Relaxed surfaces of CuCoNi2Te8 (P-3m1)

Miller indices refer to the conventional cell with roughly a = 3.9 Å, c = 21.1 Å. A slab's termination, or an adsorbate's site, needn't be the most stable one. Unless it was free, the lattice is the bulk crystal's, which may come from another functional.

A (0001) slab (1 Co, 1 Cu, 2 Ni and 8 Te atoms), relaxed in r2SCAN+rVV10 with the first 6 atoms held:
12
Lattice="3.8443 0 0 -1.9222 3.3293 0 0 0 32.7145" pbc="T T F"
Te 1.922 1.11 12.243
Cu 0 0 13.698
Te 0 2.22 15.153
Te 1.922 1.11 17.663
Ni 0 0 18.985
Te 0 2.22 20.266
Te 1.922 1.11 7.119
Ni 0 0 8.423
Te 0 2.22 9.737
Te 1.922 1.11 23.063
Co 0 0 24.294
Te 0 2.22 25.608

A (10-13) slab (8 Co, 8 Cu, 16 Ni and 64 Te atoms), relaxed in r2SCAN+rVV10:
96
Lattice="7.6886 0 0 1.9222 23.4744 0 0 0 26.3116" pbc="T T F"
Te 9.017 22.034 6.447
Te 6.328 22.024 6.459
Te 1.908 13.899 7.98
Te 5.779 13.882 7.993
Te 7.691 16.543 8.178
Te 3.842 16.634 8.19
Cu 1.838 20.809 8.523
Cu 5.839 20.799 8.543
Te 3.845 7.563 8.697
Te 7.687 7.644 8.674
Te 2.084 10.553 8.728
Te 5.605 10.563 8.725
Te 3.847 4.663 8.805
Te 7.689 4.523 8.884
Te 1.948 1.631 9.278
Te 5.743 1.65 9.261
Te 5.778 18.415 9.513
Ni 3.848 14.516 9.558
Ni 7.684 14.472 9.592
Te 1.908 18.457 9.554
Co 7.686 10.102 9.796
Te 3.839 21.347 10.027
Co 1.922 8.331 10.189
Co 5.767 8.33 10.192
Te 7.682 21.392 10.238
Ni 1.975 3.973 10.271
Ni 5.716 3.977 10.276
Te 3.851 12.321 10.84
Ni 3.849 2.112 10.924
Ni 7.687 2.191 10.864
Te 7.689 12.337 10.956
Te 1.938 15.133 11.199
Te 5.753 15.146 11.21
Cu 3.824 19.226 11.524
Te 1.919 6.192 11.585
Te 5.769 6.193 11.587
Cu 7.709 19.258 11.625
Te 3.844 8.963 11.748
Te 7.689 8.933 11.907
Te 5.772 23.352 12.178
Te 9.609 23.463 12.2
Te 1.924 2.774 12.505
Te 5.767 2.781 12.503
Ni 1.929 12.983 12.53
Ni 5.764 12.987 12.539
Te 3.812 17.053 12.966
Te 7.723 17.09 13.014
Co 3.844 6.823 13.139
Co 7.689 6.735 13.172
Te 5.732 19.943 13.298
Te 1.955 19.98 13.346
Ni 1.915 0.575 13.781
Ni 5.769 0.572 13.773
Te 1.921 10.784 13.806
Te 5.766 10.778 13.809
Te 3.846 13.57 14.111
Te 7.684 13.681 14.133
Te 3.844 4.626 14.404
Te 7.689 4.596 14.564
Te 1.925 7.367 14.726
Te 5.764 7.366 14.724
Cu 5.747 17.775 14.686
Cu 1.942 17.807 14.788
Te 3.828 21.901 15.112
Te 7.702 21.887 15.101
Te 3.843 1.222 15.355
Ni 3.846 11.368 15.447
Ni 7.684 11.446 15.388
Te 7.682 1.238 15.471
Ni 1.869 9.586 16.041
Ni 5.817 9.582 16.035
Co 1.922 5.227 16.123
Co 5.766 5.229 16.12
Te 5.773 15.641 16.074
Te 1.928 15.686 16.285
Co 3.847 3.456 16.515
Ni 5.771 22.561 16.72
Te 3.858 18.576 16.757
Te 7.677 18.618 16.798
Ni 1.918 22.517 16.754
Te 1.896 11.928 17.033
Te 5.789 11.908 17.05
Te 3.844 9.036 17.427
Te 7.686 8.895 17.507
Te 1.761 3.006 17.583
Te 5.928 2.996 17.586
Te 3.846 5.915 17.637
Te 7.688 5.996 17.615
Cu 3.928 16.224 17.788
Cu 7.616 16.234 17.769
Te 1.925 20.399 18.122
Te 5.764 20.49 18.134
Te 3.858 23.134 18.332
Te 7.676 23.151 18.318
Te 4.438 14.999 19.864
Te 7.128 15.009 19.853

A (01-16) slab (8 Co, 8 Cu, 16 Ni and 64 Te atoms), relaxed in r2SCAN+rVV10 with the first 18 atoms held:
96
Lattice="3.8443 0 0 0 29.1602 0 0 0 33.769" pbc="T T F"
Te 1.922 6.381 15.484
Te 0 20.823 15.614
Cu 0 4.561 15.672
Te 0 17.46 15.73
Co 1.922 19.141 15.672
Te 1.922 2.741 15.86
Te 0 0.153 16.771
Te 1.922 14.668 16.832
Ni 0 12.974 16.901
Te 0 25.896 16.937
Ni 1.922 27.589 16.868
Te 1.922 11.251 16.998
Te 0 8.662 17.909
Te 1.922 23.103 18.04
Cu 1.922 6.842 18.097
Co 0 21.422 18.097
Te 1.922 19.741 18.155
Te 0 5.022 18.285
Te 1.922 2.235 7.128
Te 1.922 5.49 7.157
Te 0 27.659 7.177
Ni 0 3.865 7.392
Te 0 24.798 7.938
Cu 1.922 26.411 8.312
Te 1.922 14.105 8.355
Te 1.922 10.909 8.598
Co 0 12.464 8.758
Te 0 7.808 9.534
Te 1.922 22.316 9.522
Te 1.922 19.126 9.567
Ni 1.922 6.112 9.711
Cu 0 28.653 9.664
Te 1.922 1.234 9.763
Ni 0 20.699 9.836
Te 0 4.451 9.913
Te 0 16.384 10.753
Te 1.922 27.259 10.825
Co 1.922 14.653 10.89
Te 0 13.03 11.094
Te 0 24.773 11.88
Te 1.922 10.109 11.959
Ni 1.922 23.024 12.024
Ni 0 8.415 12.054
Te 1.922 6.738 12.231
Te 0 21.35 12.241
Te 0 3.834 12.905
Te 0 0.471 13.108
Co 0 16.938 13.237
Te 1.922 18.62 13.193
Cu 1.922 2.144 13.261
Te 1.922 15.275 13.326
Te 0 12.41 14.417
Ni 0 25.339 14.413
Te 1.922 27.058 14.365
Ni 1.922 10.711 14.487
Te 1.922 23.653 14.485
Te 0 9.015 14.57
Te 1.922 2.389 19.199
Ni 0 0.692 19.282
Te 0 16.91 19.284
Te 0 13.505 19.404
Ni 1.922 15.224 19.356
Te 1.922 28.153 19.353
Te 0 25.288 20.443
Cu 0 9.26 20.508
Co 1.922 23.626 20.532
Te 0 21.943 20.576
Te 1.922 10.932 20.661
Te 1.922 7.569 20.864
Te 0 4.665 21.538
Te 1.922 19.214 21.528
Ni 1.922 2.988 21.715
Ni 0 17.539 21.745
Te 0 1.294 21.81
Te 1.922 15.79 21.889
Te 1.922 27.533 22.675
Te 0 13.305 22.944
Co 0 25.911 22.879
Te 1.922 24.18 23.016
Te 1.922 6.952 23.856
Ni 1.922 19.865 23.933
Te 0 10.169 24.006
Ni 0 5.291 24.058
Cu 1.922 11.911 24.105
Te 1.922 3.596 24.235
Te 0 18.247 24.247
Te 0 21.438 24.202
Co 1.922 28.099 25.011
Te 0 0.494 25.171
Te 0 26.459 25.414
Cu 0 14.153 25.457
Te 1.922 15.765 25.831
Ni 1.922 7.538 26.377
Te 0 5.913 26.612
Te 0 9.168 26.641
Te 1.922 12.904 26.592

A (01-13) slab (4 Co, 4 Cu, 8 Ni and 32 Te atoms), relaxed in r2SCAN+rVV10 with the first 17 atoms held:
48
Lattice="3.8443 0 0 -1.9222 23.4744 0 0 0 26.3751" pbc="T T F"
Ni 0 4.785 11.291
Te 0 9.412 11.568
Te 1.922 6.416 11.751
Co 1.922 11.029 12.035
Te 1.922 15.642 12.319
Te 0 12.645 12.501
Ni 0 17.273 12.778
Te 1.922 18.942 13.219
Te 0 21.686 13.156
Cu 0 0 13.541
Te 1.922 1.789 13.926
Te 0 4.532 13.863
Ni 1.922 6.201 14.304
Te 1.922 10.829 14.581
Te 0 7.833 14.764
Co 0 12.445 15.048
Te 0 17.058 15.331
Te 0 19.16 6.208
Te 0 21.947 6.621
Cu 1.922 20.372 7.348
Te 0 1.851 7.87
Ni 1.922 3.387 8.484
Te 1.922 8.313 8.548
Te 0 5.021 8.711
Te 0 14.503 9.119
Co 0 9.738 9.197
Cu 0 21.967 9.345
Te 1.923 11.401 9.452
Ni 1.922 15.909 9.865
Te 1.923 20.296 9.945
Te 0 0.052 10.09
Te 0 17.542 10.148
Te 1.922 3.106 11.033
Te 1.922 14.066 15.353
Ni 1.922 18.765 15.726
Te 0 20.461 15.933
Cu 1.922 1.662 16.693
Te 1.922 23.431 16.657
Te 1.922 5.965 16.913
Ni 0 7.6 17.208
Te 0 3.253 17.265
Te -0.001 12.144 17.621
Co 1.922 13.82 17.746
Te 1.922 9.011 17.935
Te -0.001 15.264 18.343
Te 1.922 18.665 18.322
Ni 0 20.304 18.522
Te 1.922 21.867 19.074

A (01-13) slab (6 Co, 6 Cu, 12 Ni and 48 Te atoms), relaxed in r2SCAN+rVV10 with the first 17 atoms held:
72
Lattice="3.8443 0 0 -1.9222 23.4744 0 0 0 32.4009" pbc="T T F"
Ni 1.922 6.201 14.304
Te 1.922 10.829 14.581
Te 0 7.833 14.764
Co 0 12.445 15.048
Te 0 17.058 15.331
Te 1.922 14.062 15.514
Ni 1.922 18.69 15.791
Te 0 20.359 16.232
Te 1.922 23.102 16.169
Cu 1.922 1.417 16.554
Te 0 3.205 16.939
Te 1.922 5.949 16.876
Ni 0 7.618 17.317
Te 0 12.246 17.594
Te 1.922 9.249 17.777
Co 1.922 13.862 18.06
Te 1.922 18.475 18.344
Te 0 19.005 6.082
Te 0 21.779 6.467
Cu 1.922 20.21 7.235
Te 0 1.835 7.637
Ni 1.923 3.313 8.381
Te 0.001 4.931 8.666
Te 1.923 8.229 8.753
Te -0.001 14.452 9.238
Cu 0 21.914 9.209
Co 0.001 9.678 9.348
Te 1.923 11.351 9.496
Te 0 0.048 9.827
Te 1.923 20.247 9.827
Ni 1.921 15.88 9.935
Te -0.001 17.512 10.17
Te 1.923 3.058 10.969
Ni 0 4.721 11.292
Te 1.922 6.368 11.697
Te 0.001 9.437 11.739
Co 1.923 11.057 12.064
Te 1.922 15.634 12.406
Te 0.001 12.702 12.522
Ni 0 17.28 12.784
Te 0.001 21.82 12.812
Te 1.922 18.944 13.236
Cu 1.923 23.358 13.485
Te 1.923 1.586 13.639
Te 0 4.564 13.89
Te 0 15.469 18.5
Ni 0 20.125 18.789
Te 1.922 21.762 19.192
Te 1.921 1.239 19.443
Cu -0.001 2.96 19.623
Te 0 7.367 19.885
Te 1.921 4.541 20.284
Ni 1.922 9.029 20.321
Te 1.921 13.611 20.583
Te 0 10.684 20.678
Co 0 15.258 21.026
Te 1.922 16.88 21.342
Te -0.001 19.96 21.407
Ni 1.921 21.608 21.803
Te -0.001 23.263 22.093
Te 1.923 8.799 22.92
Cu 1.922 4.469 22.961
Te -0.001 2.776 23.064
Ni 0.001 10.436 23.146
Te -0.001 6.025 23.603
Te -0.001 14.983 23.597
Co 1.921 16.658 23.737
Te 1.923 11.868 23.834
Te -0.001 18.114 24.312
Te 1.921 21.464 24.442
Ni -0.001 23.095 24.675
Te -0.001 1.121 25.386

A (10-10) slab (4 Co, 4 Cu, 8 Ni and 32 Te atoms), relaxed in r2SCAN+rVV10:
48
Lattice="3.8443 0 0 0 21.2436 0 0 0 26.4674" pbc="T T F"
Te 0 19.607 6.838
Te 0 14.899 7.044
Te 0 4.032 7.132
Te 0 9.112 7.543
Cu 1.922 20.999 7.852
Ni 1.922 15.99 8.17
Te 0 1.441 8.362
Ni 1.922 5.12 8.376
Co 1.922 10.309 8.58
Te 0 17.452 8.878
Te 0 6.476 9.261
Te 0 11.807 9.314
Te 1.922 14.782 10.367
Te 1.922 19.947 10.378
Te 1.922 3.849 10.658
Te 1.922 9.172 10.714
Ni 0 16.01 11.455
Cu 0 21.202 11.506
Co 0 10.526 11.61
Ni 0 5.134 11.735
Te 1.922 1.394 12.407
Te 1.922 17.359 12.39
Te 1.922 11.898 12.605
Te 1.922 6.452 12.739
Te 0 14.791 13.728
Te 0 9.346 13.863
Te 0 3.885 14.078
Te 0 19.849 14.061
Ni 1.922 16.109 14.732
Co 1.922 10.718 14.857
Cu 1.922 0.041 14.961
Ni 1.922 5.233 15.013
Te 0 12.072 15.753
Te 0 17.395 15.81
Te 0 1.297 16.09
Te 0 6.462 16.1
Te 1.922 9.436 17.153
Te 1.922 14.768 17.206
Te 1.922 3.791 17.59
Co 0 10.934 17.888
Ni 0 16.124 18.091
Te 1.922 19.803 18.106
Ni 0 5.253 18.297
Cu 0 0.244 18.615
Te 1.922 12.132 18.924
Te 1.922 17.212 19.335
Te 1.922 6.345 19.423
Te 1.922 1.636 19.629

A (10-12) slab (8 Co, 8 Cu, 16 Ni and 64 Te atoms), relaxed in r2SCAN+rVV10 with the first 36 atoms held:
96
Lattice="7.6886 0 0 0 22.2627 0 0 0 26.9533" pbc="T T F"
Te 1.922 3.944 11.735
Te 5.766 3.944 11.735
Te 0 15.16 11.761
Te 3.844 15.16 11.761
Co 0 8.144 11.888
Co 3.844 8.144 11.888
Cu 1.922 19.275 11.888
Cu 5.766 19.275 11.888
Te 0 1.128 12.015
Te 3.844 1.128 12.015
Te 1.922 12.344 12.042
Te 5.766 12.344 12.042
Te 1.922 9.019 13.325
Te 5.766 9.019 13.325
Te 0 20.332 13.382
Te 3.844 20.332 13.382
Ni 1.922 2.058 13.47
Ni 5.766 2.058 13.47
Ni 0 13.235 13.484
Ni 3.844 13.235 13.484
Te 0 6.274 13.628
Te 3.844 6.274 13.628
Te 1.922 17.223 13.571
Te 5.766 17.223 13.571
Te 0 2.948 14.912
Te 3.844 2.948 14.912
Te 1.922 14.165 14.938
Te 5.766 14.165 14.938
Co 1.922 7.148 15.065
Co 5.766 7.148 15.065
Cu 0 18.28 15.065
Cu 3.844 18.28 15.065
Te 1.922 0.132 15.192
Te 5.766 0.132 15.192
Te 0 11.348 15.219
Te 3.844 11.348 15.219
Te 1.922 19.284 7.014
Te 5.766 19.284 7.014
Te 0 7.86 7.679
Te 3.844 7.86 7.679
Te 1.922 16.555 7.833
Te 5.766 16.555 7.833
Te 0 4.925 8.33
Te 3.844 4.925 8.33
Cu 0 20.248 8.485
Cu 3.844 20.248 8.485
Te 1.922 2.182 8.795
Te 5.766 2.182 8.795
Te 0 13.636 8.786
Te 3.844 13.636 8.786
Co 1.922 8.819 8.964
Co 5.766 8.819 8.964
Ni 0 16.122 9.362
Ni 3.844 16.122 9.362
Te 1.922 21.671 9.599
Te 5.766 21.671 9.599
Te 0 10.039 10.109
Te 3.844 10.039 10.109
Ni 0 3.105 10.267
Ni 3.844 3.105 10.267
Ni 1.922 14.26 10.344
Ni 5.766 14.26 10.344
Te 0 18.454 10.385
Te 3.844 18.454 10.385
Te 1.922 7.101 10.639
Te 5.766 7.101 10.639
Te 0 8.191 16.315
Te 3.844 8.191 16.315
Ni 0 1.032 16.609
Ni 3.844 1.032 16.609
Te 1.922 19.101 16.568
Te 5.766 19.101 16.568
Ni 1.922 12.188 16.687
Ni 5.766 12.188 16.687
Te 1.922 5.253 16.844
Te 5.766 5.253 16.844
Te 0 15.885 17.354
Te 3.844 15.885 17.354
Ni 1.922 21.433 17.592
Ni 5.766 21.433 17.592
Co 0 6.473 17.989
Co 3.844 6.473 17.989
Te 1.922 1.656 18.167
Te 5.766 1.656 18.167
Te 0 13.111 18.159
Te 3.844 13.111 18.159
Cu 1.922 17.307 18.469
Cu 5.766 17.307 18.469
Te 1.922 10.368 18.623
Te 5.766 10.368 18.623
Te 0 21 19.12
Te 3.844 21 19.12
Te 1.922 7.432 19.274
Te 5.766 7.432 19.274
Te 0 18.271 19.939
Te 3.844 18.271 19.939

A (01-17) slab (5 Co, 5 Cu, 10 Ni and 40 Te atoms), relaxed in r2SCAN+rVV10 with the first 23 atoms held:
60
Lattice="3.8443 0 0 -1.9222 31.5343 0 0 0 25.4226" pbc="T T F"
Ni 1.922 23.052 10.658
Te 1.922 1.8 10.909
Te 0 21.368 10.857
Cu 0 0 11.237
Te 1.922 10.166 11.616
Te 0 29.734 11.564
Ni 0 8.483 11.815
Te 1.922 6.772 12.045
Te 1.922 18.669 12.171
Co 0 16.997 12.358
Te 1.922 15.325 12.545
Te 1.922 27.223 12.671
Ni 0 25.512 12.901
Te 1.922 23.829 13.1
Te 0 4.261 13.152
Cu 1.922 2.46 13.479
Te 0 0.66 13.807
Te 0 12.626 13.858
Ni 1.922 10.943 14.058
Te 0 9.232 14.287
Te 0 21.13 14.414
Co 1.922 19.458 14.601
Te 0 17.786 14.788
Te 1.922 5.077 7.205
Te 1.922 1.922 7.717
Ni 0 3.498 7.669
Te 1.922 13.824 7.664
Te 1.922 10.672 8.117
Te 1.922 22.261 8.141
Co 0 12.227 8.221
Te 1.922 19.062 8.363
Ni 0 20.65 8.515
Te 1.922 30.583 8.63
Te 1.922 27.277 8.832
Cu 0 28.923 8.956
Te 0 7.688 9.359
Ni 1.922 5.984 9.646
Te 0 16.299 9.901
Te 0 4.336 10.111
Co 1.922 14.586 10.141
Te 0 24.757 10.439
Te 0 12.987 10.496
Te 0 29.62 14.617
Ni 1.922 27.966 15.055
Te 1.922 6.591 15.441
Te 0 26.251 15.356
Te 1.922 3.374 16.162
Ni 0 13.33 16.217
Cu 0 5.09 16.329
Te 1.922 14.918 16.332
Te 1.922 11.713 16.606
Co 0 21.806 16.69
Te 1.922 23.367 16.789
Te 0 0.543 16.97
Ni 0 30.479 17.033
Te 1.922 20.164 17.123
Te 1.922 28.881 17.484
Cu 1.922 7.529 17.948
Te 0 9.138 18.17
Te 0 6.122 18.83

A (0 1 -1 10) slab (6 Co, 6 Cu, 12 Ni and 48 Te atoms), relaxed in r2SCAN+rVV10 with the first 28 atoms held:
72
Lattice="3.8443 0 0 0 39.493 0 0 0 25.931" pbc="T T F"
Te 0 34.968 10.909
Ni 0 8.457 11.195
Ni 1.922 28.229 11.155
Te 1.922 1.718 11.441
Te 0 21.362 11.601
Te 0 26.605 11.638
Te 1.922 6.81 11.713
Cu 0 0 12.07
Co 1.922 19.747 12.07
Te 1.922 32.683 12.428
Te 0 12.888 12.503
Te 0 18.131 12.539
Te 1.922 37.775 12.7
Ni 0 31.036 12.946
Ni 1.922 11.264 12.985
Te 0 4.525 13.231
Te 1.922 24.169 13.392
Te 1.922 29.411 13.428
Te 0 9.617 13.503
Cu 1.922 2.807 13.861
Co 0 22.553 13.861
Te 0 35.489 14.218
Te 1.922 15.695 14.293
Te 1.922 20.937 14.33
Te 0 1.088 14.49
Ni 1.922 33.842 14.736
Ni 0 14.07 14.776
Te 1.922 7.331 15.022
Te 1.922 4.273 7.23
Te 1.922 34.936 7.547
Ni 0 2.8 7.965
Te 0 15.802 8.01
Te 1.922 1.249 8.279
Cu 0 33.623 8.569
Te 1.922 31.996 8.651
Co 1.922 14.319 8.81
Te 1.922 27.004 8.805
Te 0 7.218 8.923
Te 0 12.763 8.956
Ni 1.922 5.601 9.481
Ni 0 25.487 9.455
Te 1.922 23.898 9.582
Te 0 38.116 9.621
Te 1.922 18.573 9.794
Cu 1.922 36.391 9.859
Te 0 4.063 10.213
Co 0 16.938 10.351
Te 0 29.867 10.639
Te 1.922 10.109 10.701
Te 1.922 15.404 10.949
Te 0 26.896 14.982
Te 0 32.191 15.23
Te 1.922 12.433 15.292
Co 1.922 25.362 15.58
Te 1.922 38.237 15.718
Cu 0 5.908 16.072
Te 0 23.727 16.137
Te 1.922 4.183 16.31
Te 0 18.401 16.349
Ni 0 36.699 16.45
Ni 1.922 16.813 16.476
Te 1.922 29.537 16.975
Te 1.922 35.082 17.008
Te 0 15.295 17.126
Co 0 27.98 17.121
Te 0 10.304 17.28
Cu 1.922 8.677 17.362
Te 0 1.557 17.652
Te 1.922 26.497 17.921
Ni 1.922 0.007 17.966
Te 0 7.364 18.384
Te 0 38.027 18.701
